Relaxed structures from a DFT study of these cases:
- Co (P63/mmc)
- pseudomorphic Co on Ta(110)

They can include metastable forms and reference structures, such as a clean host or a free molecule. Learned potentials proposed many of the starting structures, and made any amorphous part.

Whole layers (CoTa8, net moment 1.3 μB), relaxed in PBEsol with the first 2 atoms held:
9
Lattice="2.8418 0 0 1.8946 2.6793 0 0 0 38.1522" pbc="T T F"
Ta 0 0 1.992
Ta 0.947 1.34 4.313
Ta 1.895 2.679 6.616
Ta 0.947 1.338 8.937
Ta 1.895 2.677 11.256
Ta 0.947 1.335 13.575
Ta 1.895 2.673 15.884
Ta 0.948 1.332 18.223
Co 1.895 2.671 20.01

Whole layers (CoTa8, net moment 1.3 μB), relaxed in rev-vdW-DF2 with the first 2 atoms held:
9
Lattice="2.8583 0 0 1.9055 2.6948 0 0 0 38.3732" pbc="T T F"
Ta 0 0 2.004
Ta 0.953 1.347 4.338
Ta 1.906 2.694 6.655
Ta 0.953 1.346 8.989
Ta 1.906 2.693 11.323
Ta 0.953 1.345 13.656
Ta 1.906 2.692 15.978
Ta 0.953 1.344 18.329
Co 1.905 2.692 20.139

Whole layers (CoTa8, net moment 1.5 μB), relaxed in RPBE with the first 2 atoms held:
9
Lattice="2.8918 0 0 1.9279 2.7264 0 0 0 38.8232" pbc="T T F"
Ta 0 0 2.027
Ta 0.964 1.363 4.388
Ta 2.892 0 6.733
Ta 3.855 1.363 9.098
Ta 2.891 0.001 11.461
Ta 3.854 1.363 13.824
Ta 2.891 0.001 16.17
Ta 3.852 1.364 18.551
Co 2.887 0.002 20.4

Whole layers (CoTa8, net moment 1.7 μB), relaxed in r2SCAN+rVV10 with the first 2 atoms held:
9
Lattice="2.8529 0 0 1.9019 2.6897 0 0 0 38.3" pbc="T T F"
Ta 0 0 2
Ta 0.951 1.345 4.329
Ta 2.851 0.001 6.643
Ta 3.802 1.346 8.978
Ta 1.904 2.688 11.306
Ta 0.961 1.337 13.643
Ta 1.906 2.687 15.951
Ta 3.761 1.375 18.311
Co 2.629 0.158 20.189

Whole layers (CoTa8, net moment 1.7 μB), relaxed in r2SCAN+rVV10 with the first 2 atoms held:
9
Lattice="2.8529 0 0 1.9019 2.6897 0 0 0 38.3" pbc="T T F"
Ta 0 0 2
Ta 0.951 1.345 4.329
Ta 1.904 2.689 6.643
Ta 0.955 1.344 8.978
Ta 0.001 0.002 11.306
Ta 3.798 1.353 13.643
Ta 2.853 0.004 15.951
Ta 0.999 1.315 18.311
Co 2.132 2.531 20.189

Whole layers (Co2Ta8, net moment 3.8 μB), relaxed in r2SCAN+rVV10 with the first 2 atoms held:
10
Lattice="2.8529 0 0 1.9019 2.6897 0 0 0 38.3" pbc="T T F"
Ta 0 0 2
Ta 0.951 1.345 4.329
Ta 0 0 6.643
Ta 0.952 1.344 8.977
Ta 2.851 0.001 11.307
Ta 3.799 1.348 13.641
Ta 1.903 2.688 15.963
Ta 0.974 1.328 18.275
Co 2.025 2.602 20.23
Co 3.461 1.587 21.794

Whole layers (Co2Ta8, net moment 3.8 μB), relaxed in r2SCAN+rVV10 with the first 2 atoms held:
10
Lattice="2.8529 0 0 1.9019 2.6897 0 0 0 38.3" pbc="T T F"
Ta 0 0 2
Ta 0.951 1.345 4.329
Ta 1.902 2.689 6.643
Ta 0.951 1.344 8.976
Ta 1.905 2.687 11.307
Ta 0.957 1.34 13.64
Ta 1.902 2.689 15.962
Ta 3.781 1.36 18.274
Co 2.729 0.087 20.229
Co 1.292 1.103 21.794

Whole layers (Co2Ta8, net moment 3.3 μB), relaxed in PBEsol with the first 2 atoms held:
10
Lattice="2.8418 0 0 1.8946 2.6793 0 0 0 38.1522" pbc="T T F"
Ta 0 0 1.992
Ta 0.947 1.34 4.313
Ta 1.896 2.679 6.617
Ta 0.95 1.338 8.938
Ta 1.899 2.676 11.256
Ta 0.955 1.334 13.577
Ta 1.901 2.675 15.889
Ta 3.774 1.35 18.183
Co 2.739 0.073 20.126
Co 1.202 1.159 21.623

Whole layers (Co2Ta8, net moment 3.3 μB), relaxed in rev-vdW-DF2 with the first 2 atoms held:
10
Lattice="2.8583 0 0 1.9055 2.6948 0 0 0 38.3732" pbc="T T F"
Ta 0 0 2.004
Ta 0.953 1.347 4.338
Ta 2.857 0.001 6.655
Ta 3.808 1.349 8.989
Ta 2.854 0.003 11.322
Ta 3.807 1.35 13.657
Ta 2.85 0.005 15.982
Ta 3.78 1.369 18.288
Co 2.733 0.089 20.249
Co 1.209 1.166 21.778

Whole layers (Co2Ta8, net moment 3.5 μB), relaxed in RPBE with the first 2 atoms held:
10
Lattice="2.8918 0 0 1.9279 2.7264 0 0 0 38.8232" pbc="T T F"
Ta 0 0 2.027
Ta 0.964 1.363 4.388
Ta 0.001 0 6.734
Ta 0.964 1.363 9.097
Ta 1.93 2.726 11.461
Ta 0.968 1.36 13.824
Ta 0.001 0.001 16.181
Ta 3.83 1.38 18.509
Co 2.773 0.083 20.509
Co 1.25 1.16 22.09

Whole layers (Co3Ta8, net moment 5.9 μB), relaxed in r2SCAN+rVV10 with the first 2 atoms held:
11
Lattice="2.8529 0 0 1.9019 2.6897 0 0 0 38.3" pbc="T T F"
Ta 0 0 2
Ta 0.951 1.345 4.329
Ta 2.852 0.001 6.643
Ta 3.801 1.347 8.975
Ta 2.85 0.002 11.306
Ta 0.951 1.345 13.64
Ta 1.905 2.688 15.96
Ta 3.792 1.353 18.271
Co 2.803 0.036 20.233
Co 1.176 1.185 21.853
Co 2.521 2.252 23.396

Whole layers (Co3Ta8, net moment 4.8 μB), relaxed in PBEsol with the first 2 atoms held:
11
Lattice="2.8418 0 0 1.8946 2.6793 0 0 0 38.1522" pbc="T T F"
Ta 0 0 1.992
Ta 0.947 1.34 4.313
Ta 0 0 6.617
Ta 3.789 1.34 8.936
Ta 1.897 2.678 11.257
Ta 0.951 1.337 13.577
Ta 1.895 2.679 15.896
Ta 3.759 1.361 18.198
Co 2.764 0.055 20.082
Co 1.235 1.136 21.677
Co 2.756 0.06 23.126

Whole layers (Co3Ta8, net moment 4.9 μB), relaxed in rev-vdW-DF2 with the first 2 atoms held:
11
Lattice="2.8583 0 0 1.9055 2.6948 0 0 0 38.3732" pbc="T T F"
Ta 0 0 2.004
Ta 0.953 1.347 4.338
Ta 2.858 0 6.655
Ta 3.81 1.348 8.988
Ta 1.907 2.694 11.322
Ta 0.955 1.345 13.655
Ta 2.858 0 15.987
Ta 3.78 1.369 18.301
Co 2.781 0.054 20.204
Co 1.253 1.134 21.825
Co 2.775 0.059 23.302

Whole layers (Co3Ta8, net moment 5.2 μB), relaxed in RPBE with the first 2 atoms held:
11
Lattice="2.8918 0 0 1.9279 2.7264 0 0 0 38.8232" pbc="T T F"
Ta 0 0 2.027
Ta 0.964 1.363 4.388
Ta 2.891 0.001 6.733
Ta 3.853 1.365 9.096
Ta 2.891 0 11.46
Ta 0.966 1.362 13.822
Ta 1.928 2.726 16.182
Ta 3.833 1.38 18.516
Co 2.841 0.037 20.473
Co 1.261 1.153 22.145
Co 2.805 0.062 23.679

Whole layers (Co3Ta8, net moment 5.8 μB), relaxed in r2SCAN+rVV10 with the first 2 atoms held:
11
Lattice="2.8529 0 0 1.9019 2.6897 0 0 0 38.3" pbc="T T F"
Ta 0 0 2
Ta 0.951 1.345 4.329
Ta 2.852 0.001 6.643
Ta 3.802 1.346 8.976
Ta 1.903 2.689 11.306
Ta 0.953 1.345 13.641
Ta 2.85 0.004 15.961
Ta 3.785 1.36 18.267
Co 2.801 0.04 20.226
Co 1.257 1.135 21.824
Co 2.708 0.108 23.386

Whole layers (CoTa8, net moment 1.6 μB), relaxed in r2SCAN+rVV10 with the first 2 atoms held:
9
Lattice="2.8529 0 0 1.9019 2.6897 0 0 0 38.3" pbc="T T F"
Ta 0 0 2
Ta 0.951 1.345 4.329
Ta 1.902 2.689 6.643
Ta 0.95 1.343 8.979
Ta 1.9 2.687 11.307
Ta 0.949 1.341 13.64
Ta 1.9 2.686 15.935
Co 0.949 1.34 17.889
Ta 1.9 2.685 19.713

Whole layers (CoTa8), relaxed in PBEsol with the first 2 atoms held:
9
Lattice="2.8418 0 0 1.8946 2.6793 0 0 0 38.1522" pbc="T T F"
Ta 0 0 1.992
Ta 0.947 1.34 4.313
Ta 2.841 0 6.616
Ta 3.789 1.34 8.94
Ta 2.842 0.001 11.26
Ta 3.79 1.341 13.575
Ta 0.001 0.001 15.872
Co 0.949 1.34 17.767
Ta 0.001 0 19.578

Whole layers (CoTa8), relaxed in rev-vdW-DF2 with the first 2 atoms held:
9
Lattice="2.8583 0 0 1.9055 2.6948 0 0 0 38.3732" pbc="T T F"
Ta 0 0 2.004
Ta 0.953 1.347 4.338
Ta 1.905 2.695 6.654
Ta 3.811 1.348 8.991
Ta 2.858 0.001 11.325
Ta 3.811 1.348 13.653
Ta 0 0 15.962
Co 0.954 1.347 17.873
Ta 1.906 2.695 19.701

Whole layers (CoTa8, net moment 0.7 μB), relaxed in RPBE with the first 2 atoms held:
9
Lattice="2.8918 0 0 1.9279 2.7264 0 0 0 38.8232" pbc="T T F"
Ta 0 0 2.027
Ta 0.964 1.363 4.388
Ta 1.928 2.726 6.733
Ta 0.964 1.363 9.099
Ta 1.928 2.726 11.462
Ta 0.964 1.362 13.824
Ta 1.928 2.726 16.152
Co 0.964 1.362 18.113
Ta 1.928 2.726 19.966
